Relaxed surfaces of BiAlO3 (I4/m)

Miller indices refer to the conventional cell with roughly a = 11.7 Å, c = 3.7 Å. A slab's termination, or an adsorbate's site, needn't be the most stable one. Unless it was free, the lattice is the bulk crystal's, which may come from another functional.

A (110) slab (8 Al, 8 Bi and 24 O atoms), relaxed in r2SCAN+rVV10:
40
Lattice="3.6157 0 0 1.8079 8.3047 0 0 0 30.6758" pbc="T T F"
Bi 3.616 2.753 7.341
O 3.616 4.625 7.889
O 1.808 2.295 8.447
O 3.616 6.792 9.385
Bi 1.808 8.03 9.558
Al 3.616 4.999 9.678
O 1.808 4.857 10.079
Al 1.808 2.838 10.334
O 3.616 3.08 10.277
O 1.808 1.006 10.71
O 1.808 7.31 11.528
O 3.616 5.168 11.912
Al 1.808 5.48 11.956
O 1.808 3.396 12.196
Bi 1.808 0.221 12.649
Al 3.616 3.326 12.553
O 3.616 1.526 12.964
O 1.808 5.967 13.772
O 3.616 3.743 14.359
Bi 3.616 5.71 15.071
Bi 1.808 2.595 15.605
O 1.808 4.562 16.317
O 3.616 2.338 16.904
O 1.808 6.778 17.711
Bi 3.616 8.084 18.026
Al 1.808 4.979 18.122
O 3.616 4.908 18.48
Al 3.616 2.825 18.72
O 1.808 3.137 18.764
O 3.616 0.995 19.148
O 3.616 7.299 19.965
Al 3.616 5.467 20.341
O 1.808 5.225 20.399
O 3.616 3.447 20.597
Al 1.808 3.306 20.998
Bi 3.616 0.275 21.118
O 1.808 1.512 21.291
O 3.616 6.01 22.228
O 1.808 3.68 22.787
Bi 1.808 5.552 23.335

A (301) slab (16 Al, 16 Bi and 48 O atoms), relaxed in r2SCAN+rVV10 with the first 28 atoms held:
80
Lattice="9.9188 0 0 2.9656 9.4651 0 0 0 26.7586" pbc="T T F"
O 8.97 7.291 11.525
O 7.345 5.066 11.56
O 6.042 2.876 11.853
O 4.793 0.404 12.033
O 6.114 7.609 12.034
O 4.866 5.137 12.215
O 1.937 0.722 12.542
O 3.562 2.947 12.508
O 10.749 3.04 12.985
O 2.257 5.585 12.979
Al 5.177 1.889 13.131
Al 6.569 4.403 13.08
Bi 8.766 1.613 13.19
Bi 7.736 7.798 13.345
Bi 4.16 8.228 13.379
Bi 10.084 4.947 13.534
Al 2.362 2.158 13.643
Al 3.754 4.672 13.593
O 6.674 0.975 13.745
O 8.101 3.521 13.738
O 5.368 3.613 14.216
O 6.993 5.838 14.181
O 4.064 1.423 14.509
O 4.137 6.157 14.691
O 5.782 8.416 14.689
O 2.889 3.685 14.871
O 1.585 1.495 15.164
O 2.926 8.735 15.199
O 5.93 4.037 7.336
Bi 5.188 2.188 8.074
Al 6.626 4.99 8.599
O 8.166 4.366 9.273
O 6.759 1.92 9.403
O 8 9.178 9.364
O 6.926 6.531 9.502
O 3.895 2.214 9.856
O 5.528 4.429 9.898
O 2.721 4.456 10.415
O 4.208 7.034 10.419
Bi 3.203 0.105 10.54
Al 7.249 3.306 10.52
Al 8.46 5.841 10.464
Bi 10.768 3.114 10.67
Bi 9.485 9.446 10.701
Al 5.705 6.136 10.897
Bi 2.299 6.409 10.9
Al 4.306 3.629 10.975
O 10.059 5.032 10.984
O 8.684 2.396 11.182
O 10.306 4.184 15.541
O 8.719 1.502 15.738
Al 3.198 0.455 15.777
Al 4.612 2.967 15.765
Bi 6.821 0.129 15.949
Bi 5.835 6.354 16.008
Bi 2.352 6.691 15.976
Al 0.405 0.644 16.252
Al 1.835 3.262 16.292
O 6.094 2.058 16.526
O 7.598 8.908 16.457
Bi 8.562 3.394 16.569
O 3.342 2.193 16.905
O 5.044 4.399 16.9
O 2.076 0.077 17.093
O 2.234 4.798 17.287
O 10.501 2.415 17.377
O 3.829 7.036 17.355
O 12.564 9.358 17.828
O 6.735 0.03 18.222
Al 4.278 8.577 18.335
Bi 7.648 8.168 18.525
Al 2.816 1.544 18.617
Al 9.789 1.419 18.721
Bi 3.801 4.857 18.673
Bi 6.14 1.918 18.755
O 8.337 2.387 18.807
O 5.655 7.662 18.979
O 4.258 0.62 19.134
O 1.364 0.803 19.443
O 3.207 3.05 19.425

A (141) slab (20 Al, 20 Bi and 60 O atoms), relaxed in r2SCAN+rVV10 with the first 38 atoms held:
100
Lattice="9.9188 0 0 4.9427 11.236 0 0 0 26.5336" pbc="T T F"
O 10.628 4.307 11.202
O 10.068 11.158 11.296
O 4.784 6.493 11.452
Bi 2.801 5.058 11.59
Al 9.131 5.34 11.583
O 8.82 8.713 11.705
O 7.516 6.516 11.938
O 12.924 10.969 11.866
Bi 5.149 2.244 12.081
Bi 8.724 1.834 12.215
O 5.891 4.346 12.43
O 11.3 8.798 12.358
O 9.996 6.601 12.591
Al 9.685 9.974 12.713
Bi 6.096 10.256 12.706
O 4.113 8.822 12.844
O 8.747 4.157 13
O 8.188 11.007 13.094
Al 8.293 7.52 13.259
Al 12.5 9.834 13.275
O 12.605 6.346 13.439
O 7.103 1.961 13.533
O 6.761 8.532 13.69
Bi 4.778 7.097 13.828
Al 11.108 7.379 13.82
O 10.797 10.752 13.943
O 9.959 1.772 14.103
O 9.493 8.555 14.176
Bi 7.126 4.283 14.318
Bi 10.702 3.873 14.453
O 13.277 10.837 14.595
O 7.868 6.385 14.668
O 11.973 8.64 14.828
Bi 3.13 1.059 14.943
Al 6.719 0.777 14.951
O 6.09 10.861 15.082
O 10.724 6.196 15.238
O 5.222 1.81 15.332
O 9.319 7.055 7.37
O 4.825 3.996 7.489
Bi 9.765 9.039 7.716
O 7.408 4.828 8.054
Al 5.703 5.403 8.228
O 10.242 4.751 8.325
Bi 12.097 6.204 8.311
O 4.351 6.618 8.265
Al 8.823 5.827 8.493
O 4.929 0.153 8.613
O 8.641 2.353 9.014
Al 4.217 3.48 9.003
O 8.176 9.154 9.041
O 2.759 4.435 9.284
Bi 10.586 3.031 9.384
Al 7.3 3.446 9.394
O 10.98 8.882 9.521
O 6.514 6.814 9.563
O 5.581 4.348 9.81
Bi 3.384 0.008 9.945
Bi 11.772 11.095 9.896
O 9.251 6.728 10.078
Bi 4.649 8.045 10.068
O 3.829 2.26 10.213
Al 7.749 7.925 10.424
O 12.013 6.727 10.465
O 6.67 2.066 10.604
O 7.956 4.528 10.566
O 6.371 9.084 10.87
Al 10.535 7.809 10.995
Al 6.34 5.486 11.069
Al 9.51 0.631 15.465
Al 10.258 9.544 15.539
O 4.503 8.27 15.663
O 9.18 4.051 15.929
O 7.894 1.59 15.968
Al 13.044 9.428 16.109
O 8.779 10.626 16.069
O 2.103 3.858 16.32
Bi 6.224 9.308 16.466
O 11.542 10.625 16.456
Bi 12.466 6.109 16.588
Bi 9.021 6.259 16.638
O 10.269 1.769 16.723
O 9.813 8.472 17.013
O 14.278 10.54 16.97
Al 8.55 2.671 17.139
Bi 5.264 3.087 17.149
O 3.172 1.682 17.25
Al 1.714 2.637 17.53
O 7.209 3.764 17.519
O 12.617 8.199 17.493
O 10.921 5.965 17.921
Al 7.027 0.291 18.041
O 5.608 1.366 18.208
Bi 8.696 11.15 18.222
Al 10.147 0.714 18.305
O 6.523 10.735 18.269
O 8.442 1.289 18.48
Bi 11.028 8.314 18.817
O 1.106 2.121 19.045
O 11.473 10.298 19.163

A (101) slab (12 Al, 12 Bi and 36 O atoms), relaxed in r2SCAN+rVV10 with the first 22 atoms held:
60
Lattice="8.4992 0 0 0.3845 8.4905 0 0 0 24.6702" pbc="T T F"
O 5.512 3.527 10.529
O 4.14 5.699 10.686
Bi 0.192 2.926 11.109
Al 6.128 5.385 11.061
Bi 2.932 0.445 11.191
O 7.915 4.856 11.347
O 6.623 7.111 11.539
O 4.825 1.136 11.759
O 3.388 3.606 11.965
Al 5.272 2.905 12.235
O 1.865 6.161 12.169
Al 3.612 5.585 12.435
O 7.019 2.33 12.501
O 5.496 4.884 12.706
O 4.059 7.355 12.911
O 2.261 1.379 13.132
O 0.968 3.634 13.324
Bi 5.952 8.046 13.48
Al 2.756 3.106 13.609
Bi 8.692 5.564 13.561
O 4.743 2.791 13.985
O 3.371 4.964 14.141
O 8.186 5.423 7.152
O 5.363 7.013 7.386
Bi 0.793 3.815 7.716
Bi 3.928 0.639 7.875
Al 6.99 6.489 7.896
O 5.631 1.8 8.292
O 4.24 4.306 8.44
O 2.816 6.952 8.637
O 7.905 7.734 8.693
Al 5.909 3.549 8.81
Al 4.446 6.157 8.835
O 7.739 3.148 8.924
O 6.29 5.477 9.194
O 3.005 2.039 9.636
O 1.711 4.404 9.629
O 4.917 8.097 9.617
Bi 1.243 6.515 9.994
Bi 6.465 0.412 10.135
Al 3.53 3.79 10.084
Bi 2.419 8.078 14.535
Al 5.354 4.701 14.586
Bi 7.641 1.976 14.676
O 7.173 4.086 15.042
O 5.879 6.451 15.034
O 3.966 0.394 15.053
O 2.594 3.014 15.476
O 1.145 5.343 15.746
Al 4.438 2.333 15.835
Al 2.975 4.941 15.86
O 0.979 0.757 15.977
O 6.068 1.539 16.033
O 4.644 4.184 16.231
O 3.253 6.691 16.379
Al 1.894 2.001 16.774
Bi 4.956 7.852 16.795
Bi 8.091 4.675 16.954
O 3.521 1.478 17.284
O 0.698 3.067 17.518

A (211) slab (16 Al, 16 Bi and 48 O atoms), relaxed in r2SCAN+rVV10 with the first 34 atoms held:
80
Lattice="8.4992 0 0 -1.1536 9.8515 0 0 0 26.4757" pbc="T T F"
O 4.14 2.904 11.043
Al 6.041 0.099 11.128
O 1.737 1.383 11.393
Bi 5.952 6.537 11.387
Al 6.128 2.944 11.53
O 4.059 5.645 11.467
O 6.635 9.728 11.722
O 1.865 4.274 11.776
Al 3.525 1.206 11.967
O 4.44 8.356 12.03
O 7.915 2.767 12.105
Bi 2.548 7.465 12.11
Al 3.612 4.051 12.369
O 5.512 1.246 12.455
O 1.876 9.493 12.838
O 5.496 3.741 13.054
Bi 0.192 4.825 13.187
Bi 0.192 1.225 13.289
O 3.388 2.31 13.422
O 5.854 6.409 13.638
O 3.371 4.805 14.021
Al 5.272 2 14.107
O 0.968 3.284 14.371
O 3.29 7.546 14.445
Bi 5.183 8.437 14.365
Al 5.359 4.844 14.509
O 7.019 1.777 14.7
O 1.095 6.174 14.754
Al 2.756 3.107 14.945
O 4.825 0.405 15.009
O 7.146 4.668 15.083
Bi 1.778 9.365 15.089
Al 2.843 5.951 15.347
O 4.743 3.146 15.433
Bi 1.685 1.237 7.39
O 7.366 2.577 7.647
O 3.906 7.901 7.691
O 4.955 0.991 8.059
O 7.29 7.956 8.225
O 1.364 9.431 8.31
Bi 6.702 4.435 8.398
Al 5.57 7.934 8.366
O 4.76 3.824 8.494
Al 6.751 1.181 8.562
O 0.143 0.809 8.819
O 2.569 2.429 8.811
Al 3.129 9.267 8.845
Bi 3.306 5.999 8.857
O 5.308 6.406 9.189
Al 4.352 2.232 9.334
O 5.255 9.303 9.411
O 2.586 7.713 9.901
Bi -0.252 8.959 9.862
O 6.302 1.881 10.108
O 4.2 0.411 10.424
Bi 0.919 2.965 10.354
O 6.708 4.485 10.622
O 2.175 1.565 15.854
Bi 7.965 3.086 16.121
O 4.683 5.64 16.052
O 2.581 4.169 16.368
Bi -0.517 6.944 16.614
O 5.144 8.189 16.574
Al 4.532 3.819 17.142
O 2.476 6.599 17.065
O 2.423 9.496 17.287
Bi 5.578 0.052 17.619
Al 4.601 6.635 17.63
O 6.315 3.621 17.665
O 0.242 5.242 17.657
Al 2.133 4.869 17.914
O 4.124 2.227 17.982
Bi 2.182 1.615 18.078
Al 2.16 7.968 18.109
O 6.366 6.471 18.166
O 0.44 7.946 18.25
O 3.929 5.06 18.417
O 1.518 3.474 18.829
O 3.824 8.001 18.785
Bi 7.199 4.813 19.085

A (321) slab (20 Al, 20 Bi and 60 O atoms), relaxed in r2SCAN+rVV10 with the first 40 atoms held:
100
Lattice="8.4992 0 0 -1.9227 12.1235 0 0 0 27.5446" pbc="T T F"
Al 4.381 0.408 11.468
O -1.737 11.222 11.527
Al 2.371 9.675 11.777
O 6.635 8.326 11.866
Bi 0.961 1.359 12.07
O 6.623 3.006 12.119
O 6.265 0.275 12.208
O 4.359 9.833 12.24
Bi 5.952 5.15 12.326
O 4.44 7.072 12.502
O 4.059 4.306 12.622
Bi 2.548 6.228 12.799
O 4.14 1.544 12.884
O 2.234 11.102 12.917
O 1.876 8.372 13.006
Bi -0.961 10.018 13.054
Al 6.128 1.702 13.347
O 1.865 3.052 13.258
O 1.737 0.156 13.597
Al 4.118 10.97 13.656
O 7.915 1.672 13.947
Al 3.612 2.982 13.888
Al 3.525 0.126 14.197
O 5.866 10.9 14.286
Bi 0.192 3.933 14.49
O 5.854 5.58 14.539
O 5.496 2.849 14.628
O 5.512 0.284 14.661
Bi 5.183 7.724 14.746
O 3.671 9.646 14.922
O 3.29 6.88 15.042
Bi 1.778 8.802 15.219
O 3.388 1.553 15.337
O 3.371 4.118 15.304
O 1.107 10.946 15.426
Bi 0.192 0.468 15.474
O 1.095 5.626 15.678
Al 5.359 4.276 15.767
O 0.968 2.73 16.017
Al 5.272 1.42 16.076
Bi 0.586 8.529 7.31
O 6.212 10.057 7.305
Bi 5.365 11.926 7.488
O 3.549 11.222 7.764
O 3.831 8.458 8.046
O 3.911 5.524 8.421
Al 5.604 8.828 8.477
O 1.393 9.982 8.477
O 1.38 7.141 8.617
O -1.045 8.423 8.709
O 7.297 5.66 8.985
Al 3.17 9.968 9
Al 5.572 5.735 9.069
Al 3.148 7.139 9.202
O 7.402 0.355 9.644
O 5.257 7.306 9.759
Bi -0.205 11.015 9.771
O 5.168 9.824 9.851
Bi 6.65 2.46 10.035
Bi 3.279 3.981 10.023
O 4.774 1.761 10.217
O 5.303 4.418 10.211
Bi -0.265 7.135 10.238
O 3.038 8.511 10.471
O 2.977 11.064 10.48
O 2.593 5.903 10.6
O 2.614 0.483 10.885
Al 4.947 11.226 10.94
Al 4.913 8.41 11.24
O 0.565 9.704 11.173
Al 2.818 5.541 16.304
O 7.165 4.247 16.371
Al 2.783 2.726 16.604
O 7.039 1.345 16.66
O 5.137 8.048 16.945
O 4.753 2.888 17.064
O 4.692 5.44 17.074
O 4.879 0.067 17.328
Bi -0.504 6.817 17.307
O 2.427 9.534 17.333
Bi 4.451 9.97 17.521
Bi 1.08 11.491 17.509
O 2.562 4.128 17.694
Bi 7.935 2.936 17.773
O 2.473 6.646 17.786
O 2.251 1.473 17.9
Al 4.583 6.812 18.342
Al 4.56 3.983 18.545
Al 2.158 8.217 18.476
O 0.433 8.291 18.559
O 0.276 5.529 18.836
O 6.35 6.811 18.927
O 6.337 3.969 19.068
Al 2.126 5.123 19.067
O 3.82 8.428 19.124
O 3.899 5.494 19.499
O 4.181 2.729 19.781
Bi 2.365 2.026 20.057
O 1.518 3.894 20.24
Bi 7.144 5.423 20.234

A (310) slab (12 Al, 12 Bi and 36 O atoms), relaxed in r2SCAN+rVV10 with the first 24 atoms held:
60
Lattice="3.6157 0 0 1.8079 18.5699 0 0 0 25.3109" pbc="T T F"
Al 3.616 4 10.634
O 1.808 4.292 10.653
O 1.808 6.85 10.944
Al 3.616 7.142 10.963
Bi 1.808 0.99 11.361
O 1.808 15.65 11.51
Bi 1.808 13.562 11.666
O 1.808 18.25 11.688
O 3.616 2.568 11.862
O 3.616 5.425 12.077
O 3.616 8.395 12.335
Al 1.808 5.407 12.37
Al 1.808 16.877 12.941
O 3.616 13.889 12.976
O 3.616 16.858 13.234
O 1.808 1.146 13.449
O 1.808 4.034 13.623
Bi 1.808 8.722 13.645
O 1.808 6.634 13.801
Bi 3.616 2.724 13.949
Al 3.616 15.142 14.348
O 1.808 15.434 14.367
O 1.808 17.992 14.658
Al 3.616 18.284 14.677
O 3.616 14.349 7.239
Bi 3.616 8.36 7.556
Al 1.808 14.567 7.582
O 1.808 4.487 7.754
Bi 1.808 2.576 8.017
O 1.808 7.106 7.988
O 1.808 9.864 8.007
O 1.808 12.979 8.367
O 1.808 16.015 8.593
Al 3.616 12.891 8.735
Al 1.808 5.742 9.131
O 3.616 2.635 9.267
O 3.616 5.645 9.538
O 3.616 8.525 9.69
O 3.616 11.466 9.781
Bi 1.808 10.071 10.042
Bi 3.616 16.235 9.983
O 3.616 14.149 10.082
O 3.616 8.135 15.229
Bi 3.616 6.049 15.328
Bi 1.808 12.213 15.268
O 3.616 10.818 15.53
O 3.616 13.759 15.621
O 3.616 16.639 15.773
O 1.808 1.079 16.044
Al 1.808 16.542 16.18
Al 3.616 9.393 16.576
O 1.808 6.269 16.718
O 1.808 9.305 16.944
Bi 3.616 1.138 17.294
O 1.808 12.42 17.304
O 1.808 15.178 17.323
O 1.808 17.797 17.556
Al 1.808 7.717 17.729
Bi 3.616 13.923 17.755
O 3.616 7.935 18.072

A (130) slab (12 Al, 12 Bi and 36 O atoms), relaxed in r2SCAN+rVV10 with the first 22 atoms held:
60
Lattice="3.6157 0 0 1.8079 18.5699 0 0 0 25.4164" pbc="T T F"
O 1.808 8.223 10.758
O 3.616 10.347 10.944
Al 3.616 12.188 11.353
O 3.616 3.807 11.647
O 1.808 12.348 11.598
Al 1.808 14.355 11.897
O 3.616 14.109 12.057
Bi 1.808 2.244 12.193
O 1.808 6.036 12.176
O 1.808 16.18 12.243
Bi 3.616 8.77 12.321
Bi 3.616 17.228 13.095
O 3.616 1.392 13.241
Bi 3.616 5.184 13.223
O 1.808 9.817 13.173
O 3.616 11.889 13.359
Al 1.808 11.643 13.519
O 1.808 3.621 13.77
O 1.808 13.65 13.819
Al 3.616 13.81 14.064
O 3.616 15.651 14.472
O 1.808 17.775 14.658
O 1.808 3.146 7.117
O 3.616 5.228 7.598
Al 1.808 4.793 7.721
O 3.616 15.116 7.983
Bi 1.808 1.511 8.324
O 1.808 6.71 8.359
Al 3.616 6.957 8.359
O 3.616 8.728 8.473
Bi 1.808 13.626 8.463
O 1.808 17.844 8.776
O 3.616 2.409 9.386
Bi 1.808 9.871 9.365
O 3.616 12.527 9.506
Bi 3.616 16.564 9.471
O 1.808 4.464 9.6
Al 3.616 4.177 9.879
O 3.616 6.16 10.113
O 1.808 14.869 10.101
Al 1.808 6.441 10.4
Al 3.616 0.987 15.016
O 1.808 1.268 15.303
O 1.808 11.129 15.315
Al 1.808 3.251 15.537
O 3.616 2.964 15.816
Bi 3.616 9.434 15.946
O 3.616 13.47 15.91
O 1.808 5.019 16.03
Bi 1.808 16.127 16.052
O 1.808 8.154 16.641
O 3.616 17.27 16.943
Bi 1.808 12.372 16.953
Al 1.808 0.471 17.057
O 3.616 0.718 17.057
Bi 3.616 5.916 17.092
O 3.616 10.882 17.433
Al 3.616 2.635 17.695
O 1.808 2.2 17.818
O 3.616 4.282 18.299
